Relaxed structures: In0.0625Ga0.9375P/GaAs0.1875P0.8125 on AlAs0.4375P0.5625(001)

Each layer is strained to the substrate's lattice, and an alloy is one quasirandom cell.

Bulk GaAs0.1875P0.8125, strained in its (001) plane (GaAs0.1875P0.8125), relaxed in r2SCAN+rVV10:
{"group": "C2", "cell": {"a": 11.104, "b": 11.104, "c": 10.813, "beta": 90.0}, "sites": [["As", "2a", 0, 0.2516, 0], ["As", "4c", 0.0001, 0.9992, 0.749], ["Ga", "4c", 0.1239, 0.6248, 0.375], ["Ga", "4c", 0.1242, 0.6246, 0.874], ["Ga", "4c", 0.1244, 0.3756, 0.626], ["Ga", "4c", 0.1271, 0.3781, 0.1291], ["Ga", "4c", 0.1273, 0.872, 0.6209], ["Ga", "4c", 0.1275, 0.8723, 0.1219], ["Ga", "4c", 0.1276, 0.1277, 0.3781], ["Ga", "4c", 0.1306, 0.1249, 0.875], ["P", "2a", 0, 0.7482, 0], ["P", "2b", 0, 0.2518, 0.5], ["P", "2b", 0, 0.7483, 0.5], ["P", "4c", 0.0001, 0.5008, 0.251], ["P", "4c", 0.2481, 0.4999, 0.9998], ["P", "4c", 0.2482, 0.5001, 0.5001], ["P", "4c", 0.249, 0.75, 0.2511], ["P", "4c", 0.2491, 0.75, 0.7491]]}

A superlattice of the two layers (5 As, 46 Ga, 2 In and 43 P atoms), relaxed in r2SCAN:
96
Lattice="7.8517 0 0 0 7.8517 0 0 0 32.3691" pbc="T T T"
Ga 3.94 3.93 0.685
Ga 7.842 3.964 0.713
In 0.004 7.807 0.696
Ga 3.926 7.848 0.676
P 1.972 3.936 2.032
P 5.883 3.936 2.052
P 2.065 7.847 2.112
P 5.791 7.847 2.11
Ga 1.981 1.981 3.394
Ga 5.873 1.976 3.4
Ga 1.991 5.875 3.408
Ga 5.863 5.88 3.413
P 0.002 1.963 4.716
P 3.925 1.976 4.743
P 0.002 5.892 4.718
P 3.926 5.879 4.761
Ga 0.002 0.002 6.063
Ga 3.926 0.005 6.073
Ga 0.001 3.927 6.057
Ga 3.927 3.924 6.067
P 1.963 0.003 7.408
P 5.891 0.003 7.408
P 1.975 3.926 7.383
P 5.878 3.926 7.383
Ga 1.979 1.979 8.726
Ga 5.874 1.98 8.728
Ga 1.979 5.875 8.725
Ga 5.874 5.874 8.726
P 0.002 2.054 10.012
P 0.002 5.8 10.013
P 3.925 1.962 10.093
P 3.925 5.892 10.093
In 0 0.002 11.445
Ga 3.926 0.002 11.447
Ga 0.005 3.925 11.426
Ga 3.922 3.927 11.431
P 1.963 3.925 12.781
P 5.889 3.925 12.761
P 2.058 0.002 12.872
P 5.793 0.003 12.872
Ga 5.869 1.996 14.145
Ga 5.874 5.858 14.136
Ga 1.983 1.983 14.158
Ga 1.979 5.87 14.152
P 3.932 1.994 15.504
P 7.844 1.975 15.465
P 3.933 5.858 15.482
P 7.844 5.879 15.462
Ga 7.806 0.001 16.782
Ga 0 3.927 16.823
Ga 3.924 3.938 16.848
Ga 3.969 7.84 16.776
P 1.962 3.936 18.174
P 5.889 3.934 18.156
As 1.967 7.844 18.157
P 5.882 7.843 18.159
Ga 2.006 2.003 19.523
Ga 5.849 1.972 19.472
Ga 5.888 5.878 19.51
Ga 1.962 5.851 19.558
P 3.943 1.978 20.87
As 7.837 1.974 20.869
P 3.94 5.875 20.869
P 7.836 5.873 20.871
Ga 3.936 3.929 22.231
Ga 3.967 7.849 22.185
Ga 7.805 7.806 22.216
Ga 7.842 3.966 22.264
P 1.968 3.933 23.581
P 5.883 3.932 23.58
As 1.964 7.845 23.575
P 5.882 7.844 23.576
Ga 5.891 1.968 24.905
Ga 5.883 5.882 24.914
Ga 1.958 2.003 24.951
Ga 1.964 5.85 24.961
P 3.94 1.967 26.253
P 7.835 1.974 26.27
P 3.94 5.883 26.254
P 7.834 5.875 26.272
Ga 7.808 0 27.59
Ga 3.94 3.932 27.578
Ga 7.836 3.924 27.629
Ga 3.965 7.844 27.573
P 1.993 3.931 28.92
P 5.858 3.928 28.941
As 1.971 7.842 28.966
P 5.876 7.842 28.962
Ga 2.032 2.026 30.3
Ga 5.824 1.975 30.271
Ga 1.987 5.821 30.336
Ga 5.866 5.867 30.301
As 7.846 2.06 31.606
P 7.844 5.782 31.603
P 3.935 1.971 31.7
P 3.935 5.88 31.696
